Relaxed crystal structures

Li6MgBr8 (Fm-3m), relaxed in r2SCAN:
{"group": "Fm-3m", "cell": {"a": 10.98}, "sites": [["Li", "24d", 0, 0.25, 0.25], ["Mg", "4a", 0, 0, 0], ["Br", "8c", 0.25, 0.25, 0.25], ["Br", "24e", 0.2433, 0, 0]]}

Cs6BaCl8 (Fm-3m), relaxed in r2SCAN:
{"group": "Fm-3m", "cell": {"a": 13.982}, "sites": [["Cs", "24d", 0, 0.25, 0.25], ["Ba", "4a", 0, 0, 0], ["Cl", "8c", 0.25, 0.25, 0.25], ["Cl", "24e", 0.2193, 0, 0]]}
